Relaxed structures: C2/c SrGeO3(11-1) on C2/c SrSiO3(100)

1 cell of SrGeO3(11-1) on 1 of SrSiO3(100), with [1-10] along [010]; the film is strained by −1.3% and −3.9% in the plane and +2.6% along its normal. The learned potential PET-MAD placed the film on the substrate, for up to three pairs of terminations. DFT then relaxed up to 6 Å on each side of the interface, with the rest of the substrate held and the rest of the film rigid, and the same atoms of each slab alone.

The interface (24 Ge, 144 O, 24 Si and 48 Sr atoms), relaxed in r2SCAN+rVV10:
240
Lattice="7.1194 0 0 0 10.8777 0 0 0 61.44" pbc="T T F"
Sr 5.67 2.992 6.688
O 0.709 1.945 6.895
O 6.206 7.157 6.856
O 6.585 4.634 7.949
Si 6.876 6.24 7.924
Si 0.362 0.789 7.957
O 5.779 0.897 8.046
O 0.664 10.13 7.975
O 1.413 6.303 8.121
Sr 5.413 8.992 8.327
O 4.064 2.702 8.611
Sr 1.811 3.714 8.579
O 3.287 8.087 9.005
Si 4.756 1.405 9.274
Si 2.422 6.818 9.344
O 0.947 1.409 9.408
O 6.258 6.758 9.409
O 4.009 0.137 9.836
O 3.092 5.458 9.892
Sr 1.895 9.872 10.246
Sr 5.306 4.573 10.399
O 5.733 1.956 10.506
O 1.4 7.297 10.599
Si 0.261 1.991 10.806
Si 6.873 7.415 10.804
O 6.493 8.963 10.803
O 0.652 3.54 10.85
O 0.564 0.951 11.96
O 6.486 6.378 11.954
Sr 1.78 5.245 12.223
Sr 5.34 10.683 12.223
O 4.236 4.111 12.531
O 2.884 9.55 12.531
O 4.216 1.493 13.63
O 2.903 6.932 13.63
Si 3.863 3.049 13.659
Si 3.256 8.488 13.659
O 2.208 3.151 13.856
O 4.912 8.59 13.856
Sr 1.718 0.532 14.092
Sr 5.401 5.971 14.092
O 0.46 4.958 14.542
O 6.659 10.397 14.542
Si 1.192 3.652 15.082
O 4.501 3.652 15.082
O 2.618 9.091 15.082
Si 5.928 9.091 15.082
O 0.46 2.345 15.621
O 6.659 7.784 15.621
Sr 5.401 1.332 16.071
Sr 1.718 6.771 16.071
O 2.208 4.153 16.308
O 4.912 9.591 16.308
O 2.903 0.372 16.533
Si 3.863 4.255 16.504
O 4.216 5.81 16.533
Si 3.256 9.694 16.504
O 4.236 3.193 17.632
O 2.884 8.632 17.632
Sr 1.78 2.059 17.94
Sr 5.34 7.498 17.94
O 6.443 0.925 18.248
O 0.676 6.364 18.248
O 0.657 3.746 19.348
O 6.463 9.185 19.348
Si 0.303 5.302 19.376
Si 6.816 10.741 19.376
O 5.767 5.404 19.573
O 1.352 10.843 19.573
Sr 5.278 2.785 19.809
Sr 1.841 8.224 19.809
O 3.1 1.773 20.259
O 4.02 7.211 20.259
Si 2.368 0.466 20.799
O 6.178 0.466 20.799
O 0.942 5.905 20.799
Si 4.751 5.905 20.799
O 4.02 4.599 21.338
O 3.1 10.037 21.338
Sr 1.841 3.586 21.788
Sr 5.278 9.025 21.788
O 1.352 0.967 22.025
O 5.767 6.406 22.025
Si 6.816 1.069 22.221
O 6.463 2.625 22.25
Si 0.303 6.508 22.221
O 0.657 8.064 22.25
O 6.443 0.007 23.349
O 0.676 5.446 23.349
Sr 5.34 4.312 23.657
Sr 1.78 9.751 23.657
O 4.159 8.653 23.944
O 2.872 3.215 23.985
O 4.23 6.037 24.996
O 2.912 0.599 25.051
Si 3.271 2.149 25.105
Si 3.832 7.584 25.065
O 4.914 2.283 25.301
O 2.184 7.613 25.326
Sr 1.728 5.012 25.492
Sr 5.448 10.565 25.61
O 6.623 4.108 25.989
O 0.477 9.441 26.031
O 2.668 2.748 26.547
Si 5.957 2.745 26.534
O 4.514 8.13 26.489
Si 1.204 8.14 26.57
O 6.827 1.474 26.843
Sr 5.365 5.86 27.226
O 0.467 6.846 27.165
Sr 1.779 0.452 27.475
O 4.959 3.251 27.784
O 3.037 4.998 27.835
O 2.255 8.596 27.783
Si 3.308 3.409 27.942
Si 3.92 8.785 27.917
O 4.214 10.326 27.883
O 4.323 7.691 29.048
O 2.642 2.643 29.153
Sr 1.988 6.614 29.287
O 0.957 10.855 29.692
O 0.51 7.983 30.725
Ge 0.293 9.7 30.722
O 5.658 9.829 31.001
Sr 1.918 1.73 31.183
Sr 5.22 7.353 31.291
O 2.83 6.24 31.57
O 3.88 0.918 32.091
O 1.031 10.209 32.319
Ge 4.651 10.318 32.364
Ge 3.191 5.054 32.74
O 2.817 3.402 32.786
O 4.999 5.111 32.85
O 4.003 8.817 32.917
Sr 1.759 8.01 33.323
Sr 5.226 2.504 33.422
O 0.576 1.747 33.637
O 6.634 7.162 33.664
Ge 0.35 0.053 33.8
O 5.682 10.801 33.771
Ge 5.993 5.693 34.248
O 2.482 5.64 34.291
O 6.679 4.257 34.853
O 0.762 9.832 35.041
Sr 1.695 3.257 35.227
Sr 5.342 8.791 35.328
O 4.213 2.441 35.575
O 4.963 6.186 35.635
Ge 3.178 6.245 35.839
O 2.835 7.908 35.796
Ge 3.905 1.19 36.704
O 4.271 10.415 36.742
O 2.116 1.211 36.881
O 2.842 5.064 37.025
Sr 1.755 9.503 37.226
Sr 5.356 4.136 37.265
O 6.401 8.497 37.516
O 0.364 3.106 37.646
Ge 1.085 1.706 38.271
O 4.626 1.763 38.251
Ge 6.764 7.342 38.708
O 6.437 5.681 38.76
O 0.434 0.267 38.906
O 1.434 7.421 38.869
Sr 1.774 4.842 39.252
Sr 5.334 10.281 39.253
O 2.111 2.264 39.636
O 3.112 9.418 39.602
O 4.227 4.003 39.745
Ge 3.902 2.343 39.795
Ge 2.462 7.977 40.235
O 6.039 7.923 40.251
O 3.181 6.574 40.856
O 4.265 1.19 40.989
Sr 5.309 5.546 41.24
Sr 1.791 0.179 41.279
O 0.702 4.62 41.478
O 1.43 8.468 41.625
Ge 6.76 8.493 41.8
O 6.401 10.147 41.765
O 0.736 1.781 42.699
Ge 0.37 3.434 42.661
O 5.701 3.455 42.837
O 6.427 7.307 42.981
Sr 5.339 0.869 43.183
Sr 1.821 6.38 43.221
O 2.866 10.74 43.472
O 3.948 5.349 43.602
Ge 4.67 3.95 44.227
O 1.091 4.007 44.208
O 2.902 7.925 44.716
Ge 3.229 9.585 44.665
O 5.018 9.664 44.825
O 4.018 2.511 44.863
Sr 1.799 1.647 45.209
Sr 5.359 7.086 45.208
O 6.697 0.784 45.558
O 5.696 4.508 45.593
O 0.692 6.247 45.701
Ge 0.367 4.587 45.752
O 2.504 10.167 46.208
Ge 6.046 10.221 46.191
O 6.765 8.817 46.812
O 0.73 3.434 46.946
Sr 5.375 2.423 47.235
Sr 1.774 7.789 47.197
O 4.286 6.864 47.435
O 5.015 10.712 47.581
O 2.866 1.513 47.721
Ge 3.225 10.736 47.756
Ge 3.963 5.684 48.635
O 4.306 4.025 48.68
O 2.169 5.729 48.811
O 2.927 9.494 48.892
Sr 1.795 3.126 49.143
Sr 5.421 8.65 49.204
O 6.428 2.082 49.395
O 0.432 7.666 49.523
Ge 1.119 6.252 50.164
O 4.63 6.334 50.177
Ge 6.791 0.991 50.645
O 1.458 1.084 50.747
O 0.481 4.798 50.795
O 6.528 10.171 50.809
Sr 1.901 9.421 51.023
Sr 5.361 3.95 51.344
O 3.109 3.061 51.548
O 2.073 6.893 51.556
Ge 3.888 6.843 51.749
O 4.298 8.491 51.802
O 6.104 1.648 52.147
Ge 2.466 1.588 52.163
O 3.209 0.099 52.487
O 4.104 5.599 52.872
Sr 1.776 4.612 53.025
Sr 5.295 10.267 53.119
O 1.524 2.13 53.554
O 6.62 3.857 53.689
Ge 6.837 2.164 53.8
O 6.278 0.881 54.737

The strained slab of C2/c SrGeO3(11-1) alone (24 Ge, 72 O and 24 Sr atoms), relaxed in r2SCAN+rVV10:
120
Lattice="7.1194 0 0 0 10.8777 0 0 0 38.4" pbc="T T F"
O 0.85 0.175 6.697
Ge 0.286 9.777 7.645
O 0.507 8.083 7.771
O 5.602 9.828 7.892
Sr 1.81 1.687 8.316
Sr 5.347 7.332 8.403
O 3.002 6.359 8.564
O 3.896 0.965 8.945
O 1.014 10.301 9.297
Ge 4.647 10.355 9.277
O 2.825 3.457 9.638
Ge 3.228 5.109 9.68
O 5.045 5.065 9.871
O 4.019 8.873 9.893
Sr 1.759 8.001 10.095
Sr 5.21 2.532 10.401
O 0.585 1.783 10.623
O 6.635 7.157 10.635
O 5.655 10.872 10.691
Ge 0.323 0.084 10.793
O 2.487 5.616 11.255
Ge 6 5.698 11.266
O 6.68 4.276 11.904
O 0.683 9.868 12.043
Sr 1.695 3.301 12.232
Sr 5.321 8.822 12.29
O 4.19 2.458 12.537
O 4.947 6.221 12.617
O 2.811 7.93 12.746
Ge 3.152 6.269 12.797
Ge 3.891 1.212 13.673
O 4.257 10.437 13.712
O 2.102 1.233 13.85
O 2.828 5.085 13.994
Sr 5.342 4.157 14.234
Sr 1.741 9.524 14.195
O 6.387 8.518 14.485
O 0.35 3.127 14.615
Ge 1.071 1.727 15.24
O 4.612 1.785 15.22
O 6.422 5.703 15.729
Ge 6.749 7.363 15.677
O 1.42 7.442 15.838
O 0.419 0.289 15.875
Sr 1.76 4.864 16.221
Sr 5.32 10.302 16.222
O 2.097 2.286 16.606
O 3.098 9.439 16.571
O 4.213 4.025 16.714
Ge 3.887 2.365 16.764
O 6.025 7.944 17.22
Ge 2.447 7.998 17.204
O 3.167 6.595 17.825
O 4.25 1.211 17.958
Sr 1.777 0.201 18.248
Sr 5.295 5.567 18.209
O 0.687 4.642 18.447
O 1.416 8.489 18.594
O 6.387 10.168 18.734
Ge 6.746 8.514 18.769
Ge 0.356 3.455 19.63
O 0.722 1.802 19.668
O 5.686 3.476 19.807
O 6.412 7.329 19.951
Sr 5.325 0.89 20.152
Sr 1.807 6.401 20.19
O 2.852 10.762 20.441
O 3.934 5.371 20.572
O 1.077 4.028 21.177
Ge 4.655 3.971 21.196
Ge 3.215 9.606 21.634
O 2.887 7.946 21.685
O 4.004 2.532 21.832
O 5.004 9.686 21.794
Sr 1.785 1.668 22.178
Sr 5.345 7.107 22.177
O 6.682 0.805 22.527
O 5.682 4.529 22.562
Ge 0.352 4.608 22.721
O 0.678 6.268 22.67
O 2.49 10.188 23.177
Ge 6.032 10.242 23.16
O 6.751 8.839 23.781
O 0.716 3.455 23.915
Sr 5.361 2.444 24.204
Sr 1.76 7.811 24.166
O 4.272 6.885 24.404
O 5 10.733 24.55
O 2.852 1.534 24.691
Ge 3.211 10.758 24.725
O 4.292 4.046 25.649
Ge 3.949 5.705 25.604
O 2.155 5.75 25.78
O 2.912 9.515 25.861
Sr 1.781 3.147 26.112
Sr 5.407 8.671 26.173
O 6.414 2.103 26.364
O 0.417 7.688 26.492
Ge 1.105 6.274 27.133
O 4.616 6.355 27.146
Ge 6.777 1.012 27.614
O 1.443 1.105 27.716
O 0.467 4.82 27.764
O 6.514 10.192 27.778
Sr 1.887 9.442 27.992
Sr 5.347 3.971 28.313
O 3.095 3.082 28.517
O 2.059 6.914 28.526
Ge 3.874 6.864 28.718
O 4.284 8.512 28.771
Ge 2.452 1.609 29.132
O 6.09 1.67 29.116
O 3.195 0.12 29.456
O 4.09 5.62 29.841
Sr 1.762 4.633 29.994
Sr 5.281 10.289 30.088
O 1.51 2.152 30.523
O 6.605 3.879 30.658
Ge 6.822 2.185 30.769
O 6.264 0.902 31.706
